Relaxed point defects in ZnCdS2 (Pmc21)

Each is one defect in a periodic cell, named by the atoms that it adds and removes. Nearby atoms may have rearranged, and its site needn't be the most stable one. Unless it was free, the lattice is the bulk crystal's, which may come from another functional.

Zn in place of one S atom (Cd12S23Zn13, charge +2), relaxed in r2SCAN+rVV10:
48
Lattice="0 6.9095 -6.492 0 6.9095 6.492 11.7852 0 0" pbc="T T T"
S 0.021 9.352 -4.17
S 3.907 9.35 -4.167
S 7.854 9.366 -4.172
S 5.873 5.643 -3.96
S 9.836 5.648 -3.966
S 1.963 5.659 -3.753
Zn 7.856 4.582 -3.279
Cd 9.798 8.059 -3.252
Zn 3.974 4.522 -3.221
Zn 11.732 4.526 -3.227
Cd 5.914 8.056 -3.249
Cd 1.962 8.135 -3.14
S 7.86 4.47 -0.958
S 3.993 4.445 -0.888
S 11.723 4.45 -0.893
S 0.097 11.417 -0.94
S 3.843 11.412 -0.935
S 7.861 11.386 -0.94
S 1.964 1.257 -0.685
S 5.903 1.252 -0.673
S 9.815 1.254 -0.673
S 5.893 8.206 -0.72
S 9.83 8.205 -0.722
S 1.969 8.192 -0.61
Cd 1.967 5.74 -0.426
Zn 3.953 2.317 -0.006
Zn 11.764 2.325 -0.009
Zn 7.859 2.367 0.002
Cd 5.944 5.785 -0.024
Cd 9.773 5.786 -0.021
Zn 3.962 9.246 0.027
Zn 7.863 9.269 -0.008
Zn 11.759 9.251 0.018
Cd 5.915 12.653 0.012
Cd 9.809 12.655 0.007
Cd 1.971 12.757 0.284
S 0.024 9.326 2.325
S 3.9 9.322 2.333
S 7.859 9.374 2.301
S 9.739 5.747 2.519
S 5.969 5.75 2.517
Zn 7.851 4.569 3.238
Cd 1.958 8.001 3.216
Zn 4.381 4.401 3.304
Zn 11.334 4.403 3.303
Cd 5.913 8.171 3.309
Cd 9.802 8.168 3.309
Zn 1.973 5.425 3.798

Zn in place of one S atom (Cd12S23Zn13, charge +4), relaxed in r2SCAN+rVV10:
48
Lattice="0 6.9095 -6.492 0 6.9095 6.492 11.7852 0 0" pbc="T T T"
S 0.073 9.412 -4.125
S 3.85 9.409 -4.13
S 5.918 5.722 -3.994
S 9.797 5.721 -3.989
S 1.967 5.54 -3.895
Zn 4.081 4.575 -3.285
Zn 7.856 4.607 -3.287
Zn 11.637 4.575 -3.286
Cd 1.961 7.934 -3.324
Cd 5.928 8.123 -3.293
Cd 9.783 8.122 -3.293
Zn 1.964 10.331 -1.673
S 7.859 4.476 -0.989
S 11.676 4.482 -0.95
S 0.063 11.407 -0.964
S 3.87 11.403 -0.967
S 7.863 11.385 -1.007
S 4.044 4.483 -0.95
S 5.935 8.204 -0.774
S 9.781 8.204 -0.775
S 5.882 1.303 -0.653
S 9.833 1.306 -0.653
Cd 1.967 5.687 -0.695
S 1.964 8.235 -0.66
S 1.964 1.371 -0.631
Cd 9.734 5.808 -0.051
Zn 3.968 2.4 0.032
Zn 7.857 2.405 -0.01
Zn 11.746 2.401 0.037
Cd 5.985 5.81 -0.047
Zn 7.859 9.285 -0.019
Cd 6.057 12.743 0.025
Cd 9.663 12.748 0.03
Zn 4.095 9.203 0.062
Zn 11.618 9.208 0.061
Cd 1.973 12.861 0.132
S 7.857 2.524 2.291
S 4.001 9.358 2.318
S 7.857 9.422 2.27
S 11.711 9.358 2.318
S 5.979 5.821 2.48
S 9.741 5.819 2.476
Zn 7.862 4.643 3.166
Zn 4.555 4.387 3.33
Zn 11.162 4.392 3.337
Cd 5.982 8.196 3.351
Cd 9.731 8.191 3.351
Cd 1.962 8.656 3.438

Zn in place of one S atom (Cd12S23Zn13, charge -2), relaxed in r2SCAN+rVV10:
48
Lattice="0 6.9095 -6.492 0 6.9095 6.492 11.7852 0 0" pbc="T T T"
S 8.011 9.217 -4.137
S 3.731 9.292 -4.075
S 9.672 5.514 -4.05
S 5.875 5.712 -3.913
S 2.008 5.823 -3.9
Zn 0.007 4.693 -3.455
Cd 10.329 7.882 -3.332
Cd 5.868 8.189 -3.295
Zn 7.771 4.509 -3.22
Zn 3.89 4.67 -3.219
Cd 1.337 8.369 -3.004
S 11.747 4.553 -1.165
S 9.565 1.175 -0.986
S 7.81 11.338 -0.98
S 7.822 4.443 -0.895
S 3.885 4.47 -0.882
S 3.902 11.4 -0.916
S 0.043 11.458 -0.783
S 1.825 1.336 -0.702
S 9.777 8.145 -0.684
S 5.83 8.159 -0.732
S 5.767 1.255 -0.617
S 1.956 8.136 -0.532
Zn 11.42 2.375 -0.245
Cd 9.757 12.668 -0.058
Zn 7.801 2.305 0.045
Cd 5.86 5.745 0.017
Cd 9.849 5.695 0.03
Zn 7.818 9.214 -0.049
Zn 3.899 9.276 0.021
Zn 11.746 9.26 0.017
Cd 5.892 12.614 0.045
Zn 3.774 2.354 0.091
Cd 1.846 5.655 0.081
Cd 2.005 12.774 0.096
Zn 11.625 2.882 1.96
S 7.697 9.327 2.276
S 11.727 9.375 2.334
S 3.999 9.46 2.343
S 9.954 5.544 2.549
S 5.986 5.598 2.548
S 2.242 5.905 2.585
Cd 9.704 7.995 2.988
Zn 4.003 4.531 3.231
Zn 7.981 4.484 3.169
Cd 5.824 8.012 3.341
Cd 1.991 8.292 3.286
Zn 0.575 4.488 3.431

Zn in place of one S atom (Cd12S23Zn13, charge -4), loosely relaxed in r2SCAN+rVV10:
48
Lattice="0 6.9095 -6.492 0 6.9095 6.492 11.7852 0 0" pbc="T T T"
S 1.957 5.709 -4.155
S 4.113 9.231 -4.178
S 7.873 9.326 -4.116
S 11.61 9.282 -4.127
S 5.987 5.649 -3.861
S 9.769 5.624 -3.849
Cd 1.961 8.129 -3.506
Zn 0.1 4.643 -3.306
Zn 3.853 4.699 -3.333
Zn 7.874 4.468 -3.164
Cd 5.972 8.032 -3.089
Cd 9.778 8.007 -3.087
S 0.042 4.505 -0.993
S 3.965 4.491 -1.024
S 1.973 8.267 -0.941
S 4.027 11.366 -0.942
S 7.898 4.477 -0.843
S 7.819 11.345 -0.819
S 11.609 11.291 -0.766
S 5.923 1.251 -0.688
S 9.826 1.264 -0.646
S 5.915 8.141 -0.582
S 9.81 8.101 -0.565
S 1.962 1.382 -0.473
Zn 7.862 2.334 0.039
Zn 3.946 2.405 0.01
Zn 3.851 9.303 -0.04
Zn 0.015 2.442 0.052
Cd 5.852 5.703 0.078
Cd 2.047 5.876 0.141
Zn 0.074 9.191 0.069
Zn 7.88 9.226 0.12
Cd 5.819 12.654 0.112
Cd 9.78 12.666 0.122
Cd 9.957 5.66 0.16
S 4.024 9.513 2.25
S 7.896 9.248 2.44
S 0.034 9.416 2.359
Zn 1.805 5.641 2.536
S 5.908 5.634 2.586
S 9.652 5.621 2.655
Zn 3.763 4.547 3.033
Cd 2.118 8.018 3.167
Zn 7.768 4.54 3.34
Zn 11.727 4.558 3.306
Cd 5.796 8.045 3.253
Cd 9.993 8.018 3.303
Cd 1.886 5.833 5.102

Zn in place of one S atom (Cd12S23Zn13, charge +3, atomic moments summing to 0.5 μB), loosely relaxed in r2SCAN+rVV10:
48
Lattice="0 6.9095 -6.492 0 6.9095 6.492 11.7852 0 0" pbc="T T T"
S 3.948 9.338 -4.167
S 11.752 9.333 -4.17
S 9.789 5.682 -3.955
S 1.966 5.564 -3.891
S 5.929 5.682 -3.948
Cd 1.956 7.992 -3.41
Zn 4.049 4.564 -3.271
Zn 11.666 4.564 -3.273
Zn 7.862 4.561 -3.246
Cd 5.957 8.076 -3.227
Cd 9.738 8.075 -3.231
Zn 1.974 10.66 -2.156
S 7.862 11.395 -0.964
S 3.978 4.51 -0.934
S 7.861 4.481 -0.942
S 11.74 4.51 -0.936
S 3.954 11.432 -0.875
S 11.775 11.441 -0.888
S 1.967 8.395 -0.801
S 5.894 1.309 -0.665
S 9.821 1.308 -0.671
Cd 1.966 5.88 -0.669
S 5.919 8.199 -0.715
S 9.801 8.199 -0.72
S 1.964 1.326 -0.628
Zn 3.966 2.402 0.001
Zn 7.859 2.394 0.016
Zn 11.746 2.403 -0.003
Cd 5.951 5.787 -0.023
Cd 9.769 5.79 -0.022
Zn 4.036 9.247 0.033
Zn 7.862 9.29 0
Zn 11.684 9.259 0.017
Cd 6.023 12.741 0.056
Cd 9.703 12.742 0.05
Cd 1.974 12.776 0.115
S 7.849 2.5 2.32
S 3.992 9.342 2.318
S 11.719 9.344 2.306
S 7.857 9.382 2.3
S 5.942 5.753 2.507
S 9.77 5.75 2.507
Zn 7.855 4.613 3.213
Zn 4.404 4.393 3.343
Zn 11.315 4.392 3.336
Cd 5.962 8.138 3.335
Cd 9.754 8.137 3.329
Cd 1.96 8.602 3.436

Zn in place of one S atom (Cd12S23Zn13, charge -1, atomic moments summing to 0.6 μB), relaxed in r2SCAN+rVV10:
48
Lattice="0 6.9095 -6.492 0 6.9095 6.492 11.7852 0 0" pbc="T T T"
S 3.654 9.235 -4.085
S 8.088 9.231 -4.088
S 2.024 5.632 -3.999
S 9.707 5.597 -4.017
S 5.865 5.726 -3.907
Zn 11.767 4.637 -3.45
Cd 5.871 8.212 -3.313
Zn 3.942 4.586 -3.212
Zn 7.783 4.57 -3.223
Cd 10.344 7.908 -3.105
Cd 1.399 7.968 -3.098
S 11.761 4.613 -1.149
S 3.904 4.46 -0.883
S 7.833 4.456 -0.893
S 3.916 11.391 -0.943
S 7.814 11.383 -0.949
S 11.766 11.424 -0.878
S 1.942 1.287 -0.788
S 9.758 1.27 -0.82
S 5.865 8.172 -0.751
S 5.86 1.278 -0.6
S 1.974 8.171 -0.6
S 9.76 8.165 -0.611
Zn 11.728 2.452 -0.273
Cd 1.903 5.712 0.032
Cd 9.831 5.706 0.034
Cd 5.872 5.762 0.012
Zn 3.937 9.273 -0.005
Zn 7.799 9.265 -0.013
Zn 11.756 9.253 -0.011
Cd 1.967 12.708 -0.011
Cd 9.766 12.696 -0.029
Zn 3.845 2.341 0.083
Zn 7.882 2.338 0.082
Cd 5.869 12.637 0.053
Zn 11.724 2.785 2.026
S 4.017 9.389 2.321
S 7.696 9.374 2.311
S 11.754 9.357 2.308
S 5.881 5.568 2.547
S 9.767 5.732 2.562
S 2.02 5.757 2.562
Zn 3.884 4.488 3.214
Zn 7.887 4.49 3.209
Cd 2.009 8.189 3.186
Cd 9.707 8.17 3.155
Zn 0.022 4.771 3.304
Cd 5.854 7.986 3.355

Zn in place of one S atom (Cd12S23Zn13, charge -3, atomic moments summing to 0.5 μB), relaxed in r2SCAN+rVV10:
48
Lattice="0 6.9095 -6.492 0 6.9095 6.492 11.7852 0 0" pbc="T T T"
S 1.935 5.72 -4.197
S 3.998 9.259 -4.209
S 7.884 9.351 -4.183
S 11.64 9.28 -4.069
S 5.979 5.704 -4.005
S 9.808 5.604 -3.838
Zn 3.888 4.754 -3.402
Cd 1.931 8.088 -3.268
Zn 7.84 4.499 -3.24
Zn 0.117 4.597 -3.211
Cd 5.946 8.088 -3.229
Cd 9.745 8.007 -3.096
S 3.852 11.386 -1.255
S 4.004 4.442 -1.105
S 7.917 4.435 -0.912
S 0.158 4.598 -0.861
S 7.788 11.366 -0.889
S 5.894 1.205 -0.763
S 1.95 8.019 -0.716
S 5.885 8.19 -0.718
S 11.564 11.212 -0.711
S 9.84 1.26 -0.646
S 9.792 8.108 -0.571
Cd 1.802 12.75 -0.568
S 1.909 1.458 -0.533
Zn 3.807 9.32 -0.209
Cd 5.906 5.74 -0.102
Cd 5.699 12.564 -0.056
Zn 7.836 2.294 -0.026
Zn 3.965 2.352 -0.036
Zn 11.75 2.498 0.105
Cd 9.908 5.665 0.105
Zn 7.84 9.24 0.058
Cd 9.729 12.661 0.133
Zn 0.068 9.12 0.17
Cd 2.294 5.572 0.542
S 4.057 9.623 2.075
S 6 5.669 2.428
S 7.861 9.269 2.385
S 0.111 9.341 2.472
S 9.745 5.631 2.624
Zn 3.894 4.656 2.718
Zn 1.798 5.772 3.017
Cd 5.705 8.07 3.174
Zn 7.833 4.561 3.27
Cd 2.342 8.128 3.299
Cd 9.926 8.054 3.299
Zn 11.718 4.504 3.397

One Zn vacancy (Cd24S48Zn23, charge -2), relaxed in r2SCAN+rVV10:
95
Lattice="11.7852 -6.9095 0 11.7852 6.9095 0 0 -6.9095 12.984" pbc="T T T"
Cd 5.884 -1.183 0.005
Cd 17.686 -1.183 0.005
S 11.785 -4.436 2.194
S 7.844 -4.468 2.308
S 15.726 -4.468 2.308
S 7.861 2.447 2.32
S 15.708 2.447 2.32
S 11.785 2.451 2.308
S 9.83 -1.255 2.534
S 13.739 -1.255 2.534
S 1.962 -1.228 2.545
S 21.607 -1.227 2.545
S 5.888 -1.255 2.551
S 17.681 -1.255 2.551
Cd 9.909 -5.658 3.197
Cd 13.66 -5.659 3.197
Zn 11.784 -2.43 3.222
Zn 3.904 -2.324 3.225
Zn 7.873 -2.342 3.213
Zn 15.696 -2.342 3.213
Zn 19.665 -2.325 3.225
Cd 9.828 1.164 3.238
Cd 13.742 1.164 3.239
Zn 11.784 4.595 3.209
Cd 5.884 1.184 3.256
Cd 17.685 1.184 3.256
S 11.785 -9.352 5.545
S 3.931 -2.438 5.558
S 7.861 -2.435 5.555
S 11.785 -2.429 5.573
S 15.709 -2.435 5.555
S 19.639 -2.438 5.558
S 5.893 -5.653 5.799
S 9.825 -5.651 5.77
S 13.746 -5.651 5.769
S 17.678 -5.653 5.798
S 9.822 1.257 5.777
S 13.749 1.257 5.777
Cd 9.826 -8.08 6.495
Cd 13.744 -8.079 6.494
Zn 3.921 -4.567 6.485
Zn 7.874 -4.57 6.476
Zn 11.785 -4.566 6.476
Zn 15.696 -4.57 6.476
Zn 19.65 -4.567 6.485
Cd 5.897 -1.179 6.514
Cd 9.824 -1.17 6.519
Cd 13.746 -1.17 6.519
Cd 17.674 -1.179 6.514
Zn 11.786 2.345 6.496
S 11.785 -11.372 8.795
S 3.914 -4.463 8.802
S 7.86 -4.465 8.805
S 11.785 -4.466 8.812
S 15.71 -4.465 8.805
S 19.656 -4.463 8.802
S 5.882 -8.156 9.046
S 9.82 -8.159 9.022
S 13.751 -8.159 9.022
S 17.688 -8.156 9.046
S 9.829 -1.226 9.047
S 13.741 -1.226 9.047
Zn 7.862 -9.244 9.739
Zn 15.708 -9.244 9.739
Zn 7.88 -2.331 9.736
Zn 11.785 -2.33 9.748
Zn 15.69 -2.331 9.736
Zn 11.786 -9.249 9.81
Cd 5.877 -5.713 9.763
Cd 9.821 -5.737 9.769
Cd 13.748 -5.736 9.769
Cd 17.693 -5.713 9.763
Cd 1.945 -5.692 9.863
Cd 21.625 -5.692 9.863
S 11.785 -9.492 12.052
S 7.842 -9.35 12.056
S 15.729 -9.35 12.056
S 7.875 -2.453 12.057
S 15.695 -2.453 12.057
S 11.785 -2.426 12.07
S 5.927 -5.654 12.292
S 9.834 -5.692 12.301
S 13.736 -5.691 12.301
S 17.644 -5.654 12.292
S 1.955 -5.617 12.324
S 21.616 -5.617 12.324
Zn 3.896 -4.615 12.937
Zn 19.674 -4.615 12.937
Cd 9.916 -8.182 12.955
Cd 13.655 -8.182 12.955
Cd 1.969 -7.995 12.968
Cd 21.602 -7.995 12.968
Zn 7.888 -4.579 12.971
Zn 11.785 -4.565 12.958
Zn 15.682 -4.579 12.971
